Relaxed point defects in PbZn31Te32 (Pm)

Each is one defect in a periodic cell, named by the atoms that it adds and removes. Nearby atoms may have rearranged, and its site needn't be the most stable one. Unless it was free, the lattice is the bulk crystal's, which may come from another functional.

One Zn vacancy (Pb2Te64Zn61, charge -1, atomic moments summing to 0.6 μB), loosely relaxed in r2SCAN+rVV10:
127
Lattice="8.6199 -8.6447 -0.1001 8.6199 8.6447 -0.1001 -0.0278 0 24.4811" pbc="T T T"
Zn 8.622 -4.328 -0.08
Zn 8.622 4.328 -0.08
Pb 8.297 0.003 0.006
Pb 17.217 0 -0.031
Te 10.797 -4.355 1.408
Te 10.797 4.355 1.408
Te 6.446 -4.286 1.459
Te 10.879 0 1.531
Te 6.446 4.284 1.459
Te 2.543 -0.001 1.595
Te 14.667 -0.001 1.649
Te 5.794 0 1.674
Zn 14.973 -2.263 2.961
Zn 10.75 -2.227 2.961
Zn 10.75 2.227 2.961
Zn 14.973 2.262 2.961
Zn 2.129 -2.112 3.065
Zn 6.356 -2.125 3.053
Zn 2.129 2.111 3.065
Zn 6.356 2.124 3.053
Te 8.572 -6.484 4.5
Te 8.575 -2.159 4.495
Te 8.575 2.158 4.495
Te 8.572 6.483 4.5
Te 12.859 -2.214 4.552
Te 12.859 2.214 4.551
Te 4.242 -2.216 4.669
Te 4.242 2.217 4.669
Zn 17.18 0 5.92
Zn 8.556 -4.32 6.014
Zn 8.577 0 6.016
Zn 12.876 0 5.98
Zn 8.556 4.319 6.015
Zn 12.841 -4.326 6.1
Zn 4.257 0 6.082
Zn 12.841 4.325 6.1
Te 10.731 0 7.543
Te 15.045 -0.001 7.495
Te 6.437 -4.323 7.618
Te 10.677 -4.32 7.59
Te 2.105 0.001 7.641
Te 6.435 0 7.589
Te 6.437 4.322 7.618
Te 10.678 4.32 7.591
Zn 15.038 -2.157 9.012
Zn 15.038 2.156 9.012
Zn 10.704 -6.497 9.064
Zn 6.419 -2.152 9.11
Zn 10.704 -2.148 9.068
Zn 10.704 2.148 9.068
Zn 6.419 2.152 9.11
Zn 10.705 6.498 9.063
Te 8.577 -6.489 10.627
Te 8.576 -2.157 10.628
Te 12.885 -2.162 10.558
Te 8.576 2.157 10.628
Te 12.885 2.163 10.558
Te 8.577 6.488 10.627
Te 4.266 -2.162 10.656
Te 4.266 2.162 10.656
Zn 17.198 0 12.036
Zn 8.579 -4.323 12.137
Zn 12.886 -4.324 12.081
Zn 8.573 0 12.135
Zn 12.89 0 12.07
Zn 8.579 4.323 12.137
Zn 12.886 4.324 12.081
Zn 4.272 0 12.168
Te 10.749 -4.323 13.641
Te 10.747 0 13.619
Te 15.059 0 13.575
Te 10.749 4.323 13.641
Te 6.439 -4.321 13.686
Te 2.131 0 13.721
Te 6.438 0 13.675
Te 6.439 4.322 13.686
Zn 10.742 -2.149 15.149
Zn 10.743 2.149 15.149
Zn 6.454 -6.491 15.195
Zn 6.449 -2.153 15.198
Zn 6.449 2.154 15.198
Zn 6.453 6.491 15.196
Zn 2.134 -2.15 15.252
Zn 2.134 2.15 15.252
Te 12.925 -2.138 16.623
Te 12.925 2.138 16.623
Te 8.615 -6.494 16.705
Te 8.61 -2.152 16.709
Te 4.309 -2.135 16.734
Te 4.31 2.136 16.734
Te 8.61 2.152 16.709
Te 8.616 6.494 16.705
Zn 4.311 -4.326 18.193
Zn 8.616 -4.325 18.22
Zn 12.925 0 18.178
Zn 4.311 4.327 18.193
Zn 8.615 4.326 18.221
Zn 4.322 0 18.31
Zn 8.575 0 18.257
Zn 0.011 0 18.353
Te 6.439 -4.321 19.714
Te 10.824 -4.327 19.656
Te 10.778 0 19.722
Te 15.087 0 19.689
Te 6.438 4.322 19.714
Te 10.823 4.328 19.656
Te 2.172 0.002 19.843
Te 6.468 0.001 19.83
Zn 10.846 -2.194 21.191
Zn 10.845 2.194 21.191
Zn 6.432 -6.449 21.266
Zn 2.345 -2.203 21.338
Zn 6.329 -2.221 21.322
Zn 2.345 2.205 21.339
Zn 6.331 2.223 21.322
Zn 6.433 6.45 21.267
Te 8.671 -6.291 22.626
Te 8.642 -2.363 22.632
Te 8.642 2.362 22.633
Te 8.671 6.292 22.627
Te 12.945 -2.182 22.784
Te 12.945 2.182 22.784
Te 4.339 -2.016 22.968
Te 4.34 2.017 22.967
Zn 12.814 0 24.247
Zn 4.283 -4.223 24.328
Zn 4.283 4.223 24.327

One Pb vacancy (PbTe64Zn62, charge -2), relaxed in r2SCAN+rVV10:
127
Lattice="8.6199 -8.6447 -0.1001 8.6199 8.6447 -0.1001 -0.0278 0 24.4811" pbc="T T T"
Zn 12.69 -0.001 -0.067
Zn 4.446 0 -0.001
Te 10.506 0 1.319
Te 6.476 -4.298 1.447
Te 10.763 -4.287 1.401
Te 6.623 -0.001 1.378
Te 6.475 4.296 1.446
Te 10.764 4.286 1.401
Te 2.356 0 1.634
Te 14.682 0 1.651
Zn 10.766 -6.428 2.937
Zn 14.983 -2.249 2.937
Zn 6.401 -2.067 2.918
Zn 10.752 -2.051 2.87
Zn 6.401 2.066 2.918
Zn 10.753 2.051 2.87
Zn 14.983 2.247 2.938
Zn 10.767 6.428 2.937
Te 8.588 -6.474 4.485
Te 8.584 -2.162 4.471
Te 12.852 -2.206 4.509
Te 8.584 2.161 4.471
Te 12.852 2.206 4.51
Te 8.588 6.472 4.483
Te 4.296 -2.182 4.575
Te 4.296 2.182 4.576
Zn 12.894 -0.001 5.949
Zn 17.204 -0.002 5.882
Zn 8.572 -4.299 5.991
Zn 12.857 -4.342 6.013
Zn 4.271 -0.001 6.046
Zn 8.579 -0.001 5.966
Zn 8.572 4.299 5.99
Zn 12.857 4.342 6.014
Te 10.739 -0.002 7.524
Te 15.064 -0.003 7.474
Te 6.438 -4.325 7.592
Te 10.711 -4.333 7.561
Te 2.122 -0.001 7.626
Te 6.441 -0.003 7.573
Te 6.438 4.322 7.591
Te 10.71 4.33 7.561
Zn 10.726 -2.154 9.046
Zn 15.042 -2.161 8.996
Zn 10.726 2.15 9.046
Zn 15.042 2.156 8.996
Zn 10.719 -6.496 9.055
Zn 6.422 -2.157 9.094
Zn 6.423 2.154 9.092
Zn 10.718 6.494 9.055
Te 8.582 -6.486 10.622
Te 8.585 -2.16 10.616
Te 12.894 -2.163 10.562
Te 8.586 2.158 10.616
Te 12.894 2.16 10.561
Te 8.581 6.484 10.621
Te 4.274 -2.163 10.661
Te 4.274 2.16 10.66
Zn 17.197 -0.002 12.031
Zn 8.577 -4.32 12.138
Zn 12.883 -4.325 12.088
Zn 8.578 -0.001 12.132
Zn 12.884 -0.002 12.081
Zn 8.577 4.317 12.137
Zn 12.882 4.321 12.087
Zn 4.267 -0.001 12.178
Te 10.743 -0.002 13.638
Te 15.06 -0.001 13.578
Te 6.436 -4.323 13.694
Te 10.743 -4.324 13.651
Te 2.123 -0.002 13.732
Te 6.437 -0.001 13.681
Te 6.436 4.319 13.695
Te 10.743 4.32 13.65
Zn 15.061 -2.152 15.111
Zn 15.061 2.149 15.112
Zn 10.729 -6.495 15.171
Zn 6.435 -2.154 15.219
Zn 10.734 -2.156 15.178
Zn 6.435 2.15 15.22
Zn 10.734 2.152 15.178
Zn 10.729 6.492 15.17
Te 12.921 -2.138 16.649
Te 8.597 -6.49 16.732
Te 8.596 -2.153 16.728
Te 4.284 -2.147 16.748
Te 4.284 2.145 16.749
Te 12.922 2.136 16.65
Te 8.597 2.15 16.728
Te 8.597 6.488 16.731
Zn 4.298 -4.329 18.247
Zn 12.893 -0.002 18.234
Zn 4.299 4.327 18.246
Zn 8.597 -4.32 18.268
Zn 4.315 -0.001 18.316
Zn 8.601 -0.002 18.3
Zn 8.597 4.318 18.267
Zn 8.596 8.644 18.283
Te 10.805 -4.276 19.697
Te 15.072 -0.002 19.73
Te 10.804 4.274 19.697
Te 6.425 -4.286 19.764
Te 6.452 -0.001 19.829
Te 10.77 0 19.787
Te 6.425 4.285 19.764
Te 2.161 -0.001 19.857
Zn 6.399 -6.434 21.308
Zn 2.231 -2.219 21.322
Zn 2.231 2.217 21.323
Zn 6.398 6.431 21.309
Zn 6.552 -2.178 21.399
Zn 10.666 -2.186 21.355
Zn 6.553 2.177 21.398
Zn 10.667 2.184 21.357
Te 8.648 -6.162 22.623
Te 8.649 6.159 22.622
Te 12.907 -2.142 22.809
Te 12.908 2.141 22.81
Te 4.329 -2.159 22.897
Te 8.617 -1.928 22.926
Te 8.617 1.927 22.925
Te 4.329 2.158 22.897
Pb 17.056 -0.002 24.249
Zn 12.892 -4.316 24.32
Zn 8.592 -4.116 24.299
Zn 8.593 4.113 24.3
Zn 12.893 4.316 24.32

One interstitial Te atom (Pb2Te65Zn62, charge -2), loosely relaxed in r2SCAN+rVV10:
129
Lattice="8.6199 -8.6447 -0.1001 8.6199 8.6447 -0.1001 -0.0278 0 24.4811" pbc="T T T"
Pb 16.593 -0.192 0.13
Zn 4.38 0.432 0.215
Te 5.902 2.554 0.944
Te 6.99 5.673 0.976
Te 6.578 -4.466 1.405
Te 10.827 -4.365 1.373
Te 10.424 -0.02 1.358
Te 10.891 4.312 1.395
Te 2.14 -0.028 1.601
Te 14.099 0.153 1.974
Te 5.998 -0.595 2.255
Zn 10.688 -2.192 2.872
Zn 10.695 2.122 2.889
Zn 10.701 -6.501 2.958
Zn 10.807 6.434 2.983
Zn 14.888 2.306 3.089
Zn 15.013 -2.052 3.168
Zn 6.262 1.773 3.344
Zn 6.439 -2.763 3.401
Te 8.533 -6.52 4.549
Te 8.558 2.146 4.539
Te 12.781 -2.303 4.562
Te 8.641 6.473 4.609
Te 8.679 -2.31 4.655
Te 12.717 2.211 4.66
Te 4.184 -2.41 4.83
Te 4.101 2.109 4.772
Zn 12.836 -0.07 5.967
Zn 8.568 -0.043 6.019
Zn 17.2 -0.018 5.992
Zn 12.748 -4.379 6.131
Zn 4.217 -0.124 6.135
Zn 8.509 4.292 6.07
Zn 8.574 -4.44 6.155
Zn 12.67 4.203 6.305
Te 15.015 -0.037 7.497
Te 10.716 -0.053 7.579
Te 6.423 -0.047 7.598
Te 6.366 4.293 7.629
Te 6.384 -4.381 7.666
Te 10.669 -4.394 7.718
Te 2.095 -0.053 7.734
Te 10.547 4.261 7.756
Zn 15.007 -2.183 9.014
Zn 15.025 2.101 9.04
Zn 6.401 -2.194 9.123
Zn 10.691 -2.18 9.113
Zn 6.405 2.116 9.103
Zn 10.681 2.055 9.139
Zn 10.666 6.468 9.153
Zn 2.106 2.078 9.253
Te 8.553 -2.18 10.648
Te 12.876 -2.177 10.585
Te 12.879 2.128 10.588
Te 8.563 -6.526 10.656
Te 4.259 -2.18 10.684
Te 4.289 2.128 10.698
Te 8.54 2.117 10.658
Te 8.525 6.474 10.662
Zn 8.579 -4.347 12.136
Zn 12.883 -4.342 12.083
Zn 12.88 -0.02 12.093
Zn 17.186 -0.024 12.065
Zn 8.576 4.301 12.133
Zn 12.883 4.301 12.082
Zn 4.27 -0.024 12.197
Zn 8.559 -0.029 12.154
Te 10.745 -4.332 13.632
Te 10.735 0.002 13.625
Te 15.048 -0.003 13.58
Te 10.744 4.316 13.627
Te 6.437 -4.329 13.671
Te 2.125 -0.004 13.733
Te 6.433 0.008 13.684
Te 6.438 4.318 13.667
Zn 10.734 -2.157 15.137
Zn 15.05 -2.168 15.069
Zn 15.062 2.157 15.08
Zn 10.752 6.485 15.143
Zn 10.742 -6.492 15.157
Zn 6.438 -2.154 15.162
Zn 6.475 2.174 15.188
Zn 10.74 2.159 15.15
Te 12.918 -2.117 16.589
Te 12.928 2.16 16.602
Te 8.594 6.477 16.649
Te 8.592 -6.471 16.682
Te 4.322 -2.133 16.693
Te 8.588 -2.12 16.659
Te 4.332 2.174 16.691
Te 8.623 2.188 16.71
Zn 12.929 0.021 18.15
Zn 17.182 -0.022 18.074
Zn 4.35 -4.306 18.175
Zn 8.553 -4.274 18.167
Zn 4.395 0.031 18.221
Zn 8.619 0.019 18.232
Zn 4.331 4.355 18.16
Zn 8.646 4.368 18.234
Te 10.784 -4.208 19.506
Te 2.186 0.025 19.606
Te 15.072 0.036 19.649
Te 10.886 4.413 19.619
Te 6.442 -4.305 19.733
Te 10.804 0.054 19.688
Te 6.454 4.386 19.681
Te 6.511 0.007 19.785
Zn 10.642 -6.396 20.891
Zn 10.863 2.275 21.144
Zn 10.88 -2.153 21.15
Zn 2.475 -2.04 21.212
Zn 6.443 2.26 21.236
Zn 6.476 -6.439 21.3
Zn 6.506 -2.191 21.327
Zn 6.55 6.504 21.265
Te 8.886 6.559 22.428
Te 4.111 2.144 22.46
Te 8.698 -6.469 22.608
Te 8.753 -2.358 22.65
Te 8.712 2.433 22.577
Te 12.962 -2.137 22.72
Te 12.941 2.196 22.77
Te 4.445 -1.982 22.983
Zn 8.88 4.536 24.136
Zn 8.711 -4.444 24.243
Zn 4.252 4.214 24.204
Pb 7.702 0.05 24.323
Zn 12.594 0.018 24.273
Zn 4.376 -4.243 24.393

One interstitial Te atom (Pb2Te65Zn62, charge -1, atomic moments summing to 0.6 μB), loosely relaxed in r2SCAN+rVV10:
129
Lattice="8.6199 -8.6447 -0.1001 8.6199 8.6447 -0.1001 -0.0278 0 24.4811" pbc="T T T"
Pb 16.501 -0.023 -0.073
Te 7.048 5.825 0.991
Te 6.399 2.939 1.093
Te 6.577 -4.382 1.394
Te 10.831 -4.359 1.405
Te 10.465 -0.01 1.388
Te 10.868 4.302 1.411
Te 1.944 -0.029 1.554
Te 14.174 0.211 1.984
Te 5.71 -0.324 2.058
Zn 10.68 -2.177 2.914
Zn 10.672 2.13 2.94
Zn 10.67 -6.505 2.953
Zn 10.716 6.449 2.976
Zn 6.278 -6.252 3.201
Zn 6.335 -2.513 3.212
Zn 15.001 -1.982 3.222
Zn 6.209 1.915 3.407
Te 8.523 -6.489 4.554
Te 12.764 -2.259 4.581
Te 8.569 -2.22 4.561
Te 8.536 2.133 4.581
Te 8.613 6.485 4.649
Te 12.719 2.271 4.657
Te 4.156 -2.318 4.76
Te 4.052 2.154 4.79
Zn 12.83 -0.012 5.981
Zn 17.18 0.014 6.008
Zn 8.528 -4.356 6.094
Zn 8.552 -0.037 6.068
Zn 8.497 4.292 6.099
Zn 12.726 -4.332 6.161
Zn 4.195 -0.087 6.155
Zn 12.68 4.3 6.26
Te 15 -0.012 7.505
Te 6.369 -4.346 7.642
Te 6.398 -0.031 7.615
Te 10.709 -0.031 7.586
Te 6.351 4.306 7.639
Te 10.616 -4.341 7.691
Te 2.078 -0.023 7.739
Te 10.563 4.296 7.732
Zn 15 -2.164 9.023
Zn 15.002 2.136 9.033
Zn 10.697 -6.521 9.139
Zn 6.383 -2.184 9.134
Zn 10.683 -2.152 9.128
Zn 6.384 2.133 9.124
Zn 10.675 2.094 9.129
Zn 10.658 6.488 9.155
Te 8.544 -6.509 10.646
Te 8.541 -2.172 10.648
Te 12.869 -2.172 10.588
Te 8.536 2.132 10.65
Te 12.865 2.142 10.588
Te 4.244 -2.176 10.689
Te 4.26 2.14 10.697
Te 8.521 6.478 10.661
Zn 8.571 -4.341 12.137
Zn 12.877 -4.336 12.092
Zn 8.555 -0.019 12.147
Zn 12.872 -0.013 12.092
Zn 17.178 -0.012 12.052
Zn 8.568 4.306 12.137
Zn 12.871 4.307 12.092
Zn 4.257 -0.019 12.196
Te 10.738 -4.344 13.637
Te 10.729 -0.018 13.631
Te 15.047 -0.026 13.575
Te 10.735 4.302 13.638
Te 6.434 -4.35 13.675
Te 2.113 -0.019 13.734
Te 6.432 -0.02 13.68
Te 6.436 4.299 13.675
Zn 10.744 -2.177 15.144
Zn 15.08 2.129 15.072
Zn 10.747 6.468 15.149
Zn 6.47 -2.183 15.167
Zn 6.476 2.141 15.177
Zn 10.743 2.139 15.152
Zn 6.446 6.459 15.172
Zn 2.126 2.138 15.252
Te 12.934 -2.148 16.6
Te 12.944 2.124 16.593
Te 8.607 -6.51 16.692
Te 8.614 -2.181 16.69
Te 4.337 -2.15 16.684
Te 8.617 2.132 16.706
Te 4.336 2.161 16.686
Te 8.6 6.447 16.677
Zn 4.385 -4.332 18.135
Zn 12.951 -0.01 18.147
Zn 8.618 -4.345 18.201
Zn 4.41 0.014 18.196
Zn 8.633 -0.032 18.233
Zn 4.337 4.329 18.174
Zn 8.626 4.299 18.215
Zn 8.589 8.6 18.194
Te 10.837 -4.322 19.597
Te 2.231 -0.018 19.629
Te 10.898 4.293 19.555
Te 6.466 -4.343 19.718
Te 10.827 -0.031 19.688
Te 15.09 -0.012 19.667
Te 6.451 4.32 19.71
Te 6.513 -0.026 19.789
Zn 2.425 -2.179 21.096
Zn 2.203 2.129 21.121
Zn 10.938 2.181 21.112
Zn 10.91 -2.223 21.174
Zn 6.518 -6.474 21.277
Zn 6.548 -2.23 21.289
Zn 6.508 2.19 21.263
Zn 6.531 6.444 21.276
Te 8.89 6.594 22.387
Te 8.795 2.47 22.539
Te 8.755 -6.351 22.594
Te 8.755 -2.262 22.667
Te 4.252 1.985 22.71
Te 12.973 -2.257 22.781
Te 12.994 2.085 22.774
Te 4.393 -2.223 22.867
Zn 8.926 4.601 24.1
Zn 8.72 -4.339 24.254
Zn 12.636 -0.075 24.305
Pb 7.803 0.181 24.343
Zn 4.354 -4.395 24.416
Zn 4.053 -0.08 24.427
Zn 4.306 4.106 24.365

One interstitial Zn atom (Pb2Te64Zn63, charge +2), relaxed in r2SCAN+rVV10:
129
Lattice="8.6199 -8.6447 -0.1001 8.6199 8.6447 -0.1001 -0.0278 0 24.4811" pbc="T T T"
Pb 17.021 0 0.087
Te 6.479 -4.325 1.442
Te 10.779 -4.339 1.394
Te 6.48 4.323 1.442
Te 10.78 4.337 1.393
Te 10.715 -0.001 1.501
Te 2.451 -0.001 1.665
Te 14.352 0 1.683
Te 5.993 -0.001 2
Zn 8.446 -0.003 2.89
Zn 10.781 -6.439 3.004
Zn 10.779 -2.262 3.004
Zn 14.917 -2.234 2.961
Zn 14.917 2.234 2.962
Zn 10.78 2.26 3.003
Zn 10.781 6.437 3.003
Zn 6.277 -2.383 3.207
Zn 6.278 2.382 3.207
Te 8.55 -6.516 4.446
Te 8.55 6.514 4.446
Te 8.574 -2.215 4.579
Te 12.847 -2.218 4.593
Te 8.575 2.213 4.578
Te 12.847 2.217 4.593
Te 4.191 -2.253 4.754
Te 4.192 2.251 4.754
Zn 17.171 -0.001 5.938
Zn 12.877 -0.001 6.034
Zn 8.535 -4.5 6.14
Zn 4.233 -0.001 6.148
Zn 8.535 4.498 6.141
Zn 12.804 -4.289 6.19
Zn 8.552 -0.001 6.153
Zn 12.803 4.288 6.19
Te 15.047 -0.001 7.501
Te 10.653 -4.323 7.646
Te 6.402 -0.003 7.629
Te 10.734 0 7.572
Te 10.653 4.323 7.646
Te 6.412 -4.34 7.653
Te 2.077 0 7.659
Te 6.412 4.337 7.655
Zn 10.696 -6.511 9.12
Zn 10.691 -2.139 9.124
Zn 15.033 -2.136 9.061
Zn 10.691 2.138 9.124
Zn 15.033 2.135 9.061
Zn 10.697 6.511 9.12
Zn 6.421 -2.164 9.161
Zn 6.42 2.159 9.161
Te 8.569 -6.496 10.648
Te 12.879 -2.159 10.571
Te 12.879 2.157 10.571
Te 8.569 6.493 10.648
Te 4.264 -2.163 10.669
Te 8.569 -2.157 10.651
Te 4.263 2.158 10.669
Te 8.568 2.154 10.651
Zn 8.579 -4.33 12.147
Zn 12.883 -4.324 12.089
Zn 12.881 -0.001 12.089
Zn 17.198 -0.002 12.057
Zn 8.578 4.327 12.147
Zn 12.883 4.32 12.09
Zn 4.269 -0.003 12.185
Zn 8.576 -0.002 12.153
Te 10.749 -4.328 13.634
Te 10.746 -0.002 13.627
Te 15.053 -0.002 13.572
Te 10.748 4.323 13.634
Te 6.438 -4.324 13.678
Te 2.133 -0.002 13.723
Te 6.44 -0.001 13.673
Te 6.437 4.321 13.677
Zn 10.753 -2.16 15.133
Zn 10.753 2.156 15.134
Zn 15.072 2.154 15.075
Zn 2.142 -2.154 15.234
Zn 6.467 -2.157 15.175
Zn 2.142 2.151 15.235
Zn 6.467 2.154 15.175
Zn 6.452 6.488 15.175
Te 12.932 -2.149 16.61
Te 12.932 2.146 16.611
Te 8.618 -6.502 16.678
Te 8.622 -2.161 16.692
Te 4.325 -2.134 16.707
Te 4.325 2.132 16.707
Te 8.622 2.159 16.692
Te 8.618 6.501 16.677
Zn 4.332 -4.311 18.148
Zn 12.946 -0.002 18.127
Zn 4.332 4.309 18.148
Zn 8.623 -4.341 18.163
Zn 4.322 -0.001 18.246
Zn 8.62 -0.001 18.194
Zn 8.622 4.339 18.163
Zn 0.002 -0.001 18.302
Te 10.838 -4.378 19.609
Te 10.839 4.378 19.609
Te 6.456 -4.349 19.685
Te 10.808 -0.001 19.683
Te 15.094 -0.001 19.664
Te 6.455 4.348 19.685
Te 2.182 -0.001 19.812
Te 6.484 -0.001 19.773
Zn 10.906 -2.224 21.061
Zn 10.906 2.224 21.061
Zn 6.484 -6.468 21.225
Zn 6.488 -2.219 21.19
Zn 6.487 2.217 21.189
Zn 6.483 6.466 21.225
Zn 2.24 -2.17 21.287
Zn 2.241 2.169 21.287
Te 8.736 2.42 22.549
Te 8.736 -2.421 22.551
Te 8.671 -6.412 22.693
Te 12.954 -2.231 22.718
Te 12.955 2.227 22.718
Te 8.671 6.411 22.693
Te 4.391 -2.177 22.856
Te 4.391 2.174 22.856
Zn 12.905 -0.002 24.021
Pb 8.16 0 24.159
Zn 8.613 -4.354 24.321
Zn 4.271 -0.002 24.286
Zn 8.613 4.352 24.321
Zn 4.286 -4.304 24.417
Zn 4.286 4.301 24.418

One interstitial Zn atom (Pb2Te64Zn63, charge +1, atomic moments summing to 0.6 μB), relaxed in r2SCAN+rVV10:
129
Lattice="8.6199 -8.6447 -0.1001 8.6199 8.6447 -0.1001 -0.0278 0 24.4811" pbc="T T T"
Pb 16.789 0 -0.122
Te 10.797 -4.33 1.395
Te 10.662 -0.002 1.366
Te 10.797 4.328 1.396
Te 6.498 -4.328 1.451
Te 6.498 4.327 1.451
Te 2.17 -0.001 1.57
Te 14.36 0 1.82
Te 5.812 -0.002 2.022
Zn 8.376 -0.001 2.892
Zn 10.749 -6.462 2.97
Zn 14.956 -2.252 3.006
Zn 10.752 -2.201 2.956
Zn 10.752 2.198 2.956
Zn 14.957 2.251 3.006
Zn 10.749 6.46 2.97
Zn 6.305 -2.358 3.196
Zn 6.305 2.355 3.196
Te 8.567 -6.497 4.492
Te 8.566 6.497 4.492
Te 8.587 -2.235 4.592
Te 12.823 -2.224 4.574
Te 8.586 2.234 4.591
Te 12.824 2.224 4.574
Te 4.18 -2.25 4.722
Te 4.18 2.247 4.723
Zn 17.18 0 5.941
Zn 12.876 0 5.996
Zn 8.535 -4.447 6.144
Zn 4.233 -0.002 6.119
Zn 8.571 0 6.11
Zn 8.536 4.446 6.143
Zn 12.771 -4.293 6.164
Zn 12.771 4.292 6.165
Te 15.043 -0.001 7.493
Te 6.385 -4.342 7.643
Te 6.41 -0.001 7.605
Te 10.744 0 7.572
Te 6.385 4.339 7.642
Te 10.654 -4.33 7.667
Te 2.09 -0.001 7.667
Te 10.655 4.328 7.666
Zn 15.024 -2.138 9.047
Zn 15.025 2.136 9.047
Zn 10.709 -6.518 9.124
Zn 6.413 -2.163 9.132
Zn 10.699 -2.139 9.119
Zn 10.699 2.138 9.12
Zn 6.412 2.16 9.131
Zn 10.709 6.516 9.124
Te 8.567 -6.494 10.641
Te 8.564 -2.156 10.64
Te 12.883 -2.156 10.583
Te 8.564 2.155 10.641
Te 12.882 2.156 10.582
Te 8.567 6.492 10.641
Te 4.275 -2.157 10.68
Te 4.275 2.155 10.681
Zn 17.197 -0.001 12.046
Zn 8.579 -4.326 12.142
Zn 12.889 -4.324 12.091
Zn 8.573 -0.001 12.142
Zn 12.887 0 12.094
Zn 8.58 4.325 12.142
Zn 12.889 4.323 12.091
Zn 4.275 -0.001 12.194
Te 10.75 -4.327 13.637
Te 10.745 -0.002 13.626
Te 15.064 -0.001 13.578
Te 10.75 4.321 13.638
Te 6.444 -4.325 13.687
Te 2.129 -0.002 13.725
Te 6.447 -0.001 13.679
Te 6.444 4.321 13.687
Zn 10.755 -2.156 15.138
Zn 10.754 2.152 15.139
Zn 6.468 -6.493 15.183
Zn 2.136 -2.154 15.24
Zn 6.472 -2.156 15.182
Zn 2.136 2.15 15.241
Zn 6.472 2.153 15.183
Zn 6.468 6.49 15.183
Te 12.943 -2.14 16.608
Te 12.943 2.138 16.608
Te 8.626 -6.496 16.699
Te 8.628 -2.158 16.701
Te 4.326 -2.134 16.705
Te 4.326 2.132 16.705
Te 8.627 2.153 16.702
Te 8.627 6.493 16.698
Zn 4.349 -4.317 18.139
Zn 12.962 -0.001 18.142
Zn 4.348 4.315 18.139
Zn 8.638 -4.329 18.187
Zn 4.335 -0.001 18.248
Zn 8.62 -0.003 18.218
Zn 8.637 4.325 18.186
Zn 0.009 -0.002 18.321
Te 10.867 -4.348 19.608
Te 10.867 4.344 19.606
Te 6.464 -4.33 19.684
Te 10.823 -0.002 19.69
Te 15.111 -0.001 19.675
Te 6.464 4.328 19.684
Te 2.204 -0.002 19.806
Te 6.488 -0.001 19.787
Zn 10.95 -2.211 21.103
Zn 10.951 2.209 21.102
Zn 6.512 -6.448 21.225
Zn 6.51 -2.216 21.222
Zn 6.511 2.213 21.221
Zn 6.512 6.446 21.224
Zn 2.306 -2.191 21.261
Zn 2.306 2.187 21.262
Te 8.73 -6.321 22.618
Te 8.764 -2.392 22.569
Te 8.764 2.391 22.569
Te 8.731 6.319 22.617
Te 13.013 -2.191 22.745
Te 13.014 2.19 22.746
Te 4.406 -2.169 22.879
Te 4.407 2.166 22.879
Pb 8.02 0 24.182
Zn 12.828 -0.001 24.17
Zn 8.629 -4.34 24.334
Zn 4.157 -0.001 24.345
Zn 8.63 4.339 24.334
Zn 4.308 -4.324 24.417
Zn 4.309 4.321 24.417
